Relaxed structures: Pnnm OsSb2(110) on Fd-3m Ge(110)

3 cells of OsSb2(110) on 4 of Ge(110), with [001] along [1-1-1]; the film is strained by +3.1% and +1.3% in the plane and −0.9% along its normal. The learned potential PET-MAD placed the film on the substrate, for up to three pairs of terminations. DFT then relaxed up to 6 Å on each side of the interface, with the rest of the substrate held and the rest of the film rigid, and the same atoms of each slab alone.

The interface (88 Ge, 8 H, 30 Os and 60 Sb atoms), relaxed in r2SCAN+rVV10:
186
Lattice="8.0016 5.658 0 -8.0016 5.658 0 0 0 57.6" pbc="T T F"
H 0.011 1.942 6.755
H -6 5.136 6.751
H -1.999 5.136 6.751
H 2.001 5.136 6.751
H 6.002 5.136 6.751
H -3.99 7.6 6.755
H 0.011 7.6 6.755
H 4.012 7.6 6.755
Ge -3.997 2.852 7.997
Ge 0.004 2.852 7.997
Ge 4.005 2.852 7.997
Ge -1.997 4.229 7.997
Ge 2.004 4.229 7.997
Ge 0.004 8.509 7.997
Ge -1.997 9.887 7.997
Ge 2.004 9.887 7.997
Ge 0.004 1.418 9.968
Ge -5.998 5.659 9.969
Ge -1.997 5.659 9.969
Ge 2.004 5.659 9.969
Ge 6.005 5.659 9.969
Ge -3.997 7.076 9.968
Ge 0.004 7.076 9.968
Ge 4.005 7.076 9.968
Ge -3.999 2.829 11.971
Ge 0.002 2.829 11.971
Ge -5.999 4.246 11.97
Ge -1.998 4.246 11.97
Ge 2.003 4.246 11.97
Ge 6.004 4.246 11.97
Ge -3.999 8.487 11.971
Ge 0.002 8.487 11.971
Ge 0 1.414 13.971
Ge -6.001 5.658 13.971
Ge -2 5.658 13.971
Ge 2 5.658 13.971
Ge 6.001 5.658 13.971
Ge -4.001 7.072 13.971
Ge 0 7.073 13.971
Ge 4.001 7.072 13.971
Ge -4.001 2.829 15.972
Ge 0 2.829 15.972
Ge 4.001 2.829 15.972
Ge -6.001 4.244 15.972
Ge -2 4.244 15.972
Ge 2 4.244 15.972
Ge 6.001 4.244 15.972
Ge 0 8.487 15.972
Ge 0 1.414 17.972
Ge -6.001 5.658 17.972
Ge -2 5.658 17.972
Ge 2 5.658 17.972
Ge 6.001 5.658 17.972
Ge -4.001 7.072 17.972
Ge 0 7.073 17.972
Ge 4.001 7.072 17.972
Ge -4.001 2.829 19.973
Ge 0 2.829 19.973
Ge 4.001 2.829 19.973
Ge -6.001 4.244 19.973
Ge -2 4.244 19.973
Ge 2 4.244 19.973
Ge 6.001 4.244 19.973
Ge 0 8.487 19.973
Ge 0 1.414 21.973
Ge -6.001 5.658 21.973
Ge -2 5.658 21.973
Ge 2 5.658 21.973
Ge 6.001 5.658 21.973
Ge -4.001 7.072 21.973
Ge 0 7.073 21.973
Ge 4.001 7.072 21.973
Ge -3.971 2.843 23.919
Ge -1.992 4.217 23.894
Ge -0.012 8.573 23.855
Ge 1.975 4.195 23.973
Ge -5.977 4.258 23.953
Ge -0.018 2.745 24.076
Ge 6.002 4.289 24.071
Ge -3.997 8.479 24.089
Ge -0.102 7.09 25.729
Ge -2.107 5.728 25.775
Ge 1.99 5.807 25.798
Ge 4.106 6.965 25.789
Ge -5.94 5.65 25.975
Ge 0.003 1.324 26.199
Ge 5.983 5.453 26.329
Ge -4.057 7.179 26.261
Ge -1.926 4.098 27.523
Ge 2.18 9.407 27.502
Ge -0.166 8.566 27.645
Ge 4.316 8.069 27.927
Ge 0.281 3.12 27.995
Ge 2.051 4.891 28.033
Ge -2.108 9.748 28.72
Ge -3.965 7.983 28.839
Sb 0.443 6.686 29.331
Sb -2.732 5.568 29.497
Sb -5.945 4.298 30.037
Sb -2.269 1.759 30.461
Sb 3.178 5.446 30.573
Sb 0.473 3.386 30.659
Os 5.687 4.841 31.186
Os 3.062 2.879 31.296
Os 0.478 0.813 31.429
Os -3.645 3.938 31.415
Os -0.908 5.664 31.388
Os 1.725 7.619 31.401
Sb -2.421 7.851 32.051
Sb 0.063 9.638 32.198
Sb -5.058 6.062 32.256
Sb -1.932 4.278 33.4
Sb 0.745 6.184 33.396
Sb 3.419 8.072 33.391
Sb -0.243 1.851 33.73
Sb 2.427 3.782 33.73
Sb 5.081 5.673 33.713
Sb -5.087 5.899 35.021
Sb -2.42 7.785 35.021
Sb 0.248 9.671 35.021
Os 1.417 2.374 35.788
Os 4.084 4.26 35.788
Os -2.585 5.203 35.784
Os 6.752 6.146 35.788
Os 0.082 7.089 35.784
Os 2.75 8.975 35.784
Sb -2.75 2.624 36.552
Sb -0.082 4.51 36.552
Sb 2.585 6.396 36.552
Sb 0.419 0.957 37.812
Sb 3.087 2.843 37.812
Sb 5.754 4.729 37.812
Sb -5.901 4.242 38.171
Sb -3.234 6.128 38.171
Sb -0.567 8.014 38.171
Sb -2.736 2.575 39.432
Sb -0.069 4.461 39.432
Sb 2.599 6.347 39.432
Os -0.234 1.879 40.195
Os 2.433 3.765 40.195
Os -4.234 4.707 40.2
Os 5.1 5.651 40.195
Os -1.566 6.593 40.2
Os 1.101 8.479 40.2
Sb -5.733 6.844 40.963
Sb -3.066 8.73 40.963
Sb -0.399 10.616 40.963
Sb -2.564 5.176 42.223
Sb 0.103 7.062 42.223
Sb 2.77 8.948 42.223
Sb -0.883 2.804 42.583
Sb 1.784 4.69 42.583
Sb 4.451 6.576 42.583
Sb -5.719 6.794 43.843
Sb -3.052 8.68 43.843
Sb -0.385 10.566 43.843
Os -1.883 1.382 44.611
Os 0.784 3.268 44.611
Os -5.885 4.212 44.606
Os 3.452 5.154 44.611
Os -3.218 6.098 44.606
Os -0.55 7.984 44.606
Sb -3.382 3.519 45.375
Sb -0.715 5.405 45.375
Sb 1.952 7.291 45.375
Sb -0.189 1.819 46.615
Sb 2.478 3.705 46.615
Sb 5.145 5.591 46.615
Sb -6.513 5.105 47.031
Sb -3.846 6.991 47.031
Sb -1.179 8.877 47.031
Sb -3.318 3.421 48.294
Sb -0.651 5.307 48.294
Sb 2.017 7.193 48.294
Os -0.802 2.687 48.943
Os 1.865 4.573 48.943
Os 4.533 6.459 48.943
Os -4.887 5.628 49.105
Os -2.22 7.514 49.105
Os 0.447 9.4 49.105
Sb 1.636 2.068 49.713
Sb 4.303 3.954 49.713
Sb 6.971 5.84 49.713
Sb -2.856 5.586 50.835
Sb -0.189 7.472 50.835
Sb 2.478 9.358 50.835

The strained slab of Pnnm OsSb2(110) alone (30 Os and 60 Sb atoms), relaxed in r2SCAN+rVV10:
90
Lattice="8.0016 5.658 0 -8.0016 5.658 0 0 0 34.56" pbc="T T F"
Sb -2.976 5.757 6.764
Sb -0.304 7.635 6.758
Sb 2.343 9.55 6.778
Sb -2.074 1.657 7.704
Sb 0.594 3.541 7.71
Sb 3.259 5.43 7.703
Os -3.576 3.784 8.42
Os -0.906 5.667 8.419
Os 1.757 7.555 8.419
Os 0.387 1.015 8.547
Os 3.055 2.906 8.548
Os 5.718 4.792 8.548
Sb -5.121 5.982 9.227
Sb -2.453 7.865 9.223
Sb 0.208 9.75 9.227
Sb -1.933 4.292 10.475
Sb 0.735 6.179 10.475
Sb 3.401 8.065 10.475
Sb -0.249 1.911 10.865
Sb 2.419 3.798 10.865
Sb 5.085 5.685 10.866
Sb -5.071 5.888 12.117
Sb -2.404 7.774 12.117
Sb 0.263 9.66 12.117
Os 1.433 2.362 12.885
Os 4.1 4.248 12.885
Os -2.57 5.192 12.88
Os 6.767 6.134 12.885
Os 0.098 7.078 12.88
Os 2.765 8.964 12.88
Sb -2.734 2.613 13.648
Sb -0.067 4.499 13.648
Sb 2.6 6.385 13.648
Sb 0.435 0.945 14.908
Sb 3.102 2.831 14.908
Sb 5.769 4.717 14.908
Sb -5.886 4.231 15.268
Sb -3.219 6.117 15.268
Sb -0.551 8.003 15.268
Sb -2.72 2.563 16.528
Sb -0.053 4.449 16.528
Sb 2.614 6.335 16.528
Os -0.219 1.867 17.291
Os 2.449 3.753 17.291
Os -4.218 4.696 17.296
Os 5.116 5.639 17.291
Os -1.551 6.582 17.296
Os 1.116 8.467 17.296
Sb -5.718 6.832 18.059
Sb -3.051 8.718 18.059
Sb -0.384 10.604 18.059
Sb -2.549 5.165 19.319
Sb 0.118 7.051 19.319
Sb 2.786 8.937 19.319
Sb -0.868 2.792 19.679
Sb 1.8 4.678 19.679
Sb 4.467 6.564 19.679
Sb -5.704 6.783 20.939
Sb -3.037 8.669 20.939
Sb -0.37 10.555 20.939
Os -1.867 1.371 21.707
Os 0.8 3.257 21.707
Os -5.87 4.201 21.703
Os 3.467 5.143 21.707
Os -3.202 6.087 21.703
Os -0.535 7.973 21.703
Sb -3.367 3.508 22.471
Sb -0.7 5.394 22.471
Sb 1.967 7.28 22.471
Sb -0.174 1.807 23.711
Sb 2.494 3.693 23.711
Sb 5.161 5.579 23.711
Sb -6.497 5.093 24.128
Sb -3.83 6.979 24.128
Sb -1.163 8.865 24.128
Sb -3.302 3.409 25.39
Sb -0.635 5.295 25.39
Sb 2.032 7.181 25.39
Os -0.786 2.676 26.039
Os 1.881 4.562 26.039
Os 4.548 6.448 26.039
Os -4.872 5.616 26.201
Os -2.204 7.502 26.201
Os 0.463 9.388 26.201
Sb 1.652 2.056 26.809
Sb 4.319 3.942 26.809
Sb 6.986 5.828 26.809
Sb -2.841 5.575 27.931
Sb -0.174 7.461 27.931
Sb 2.493 9.347 27.931
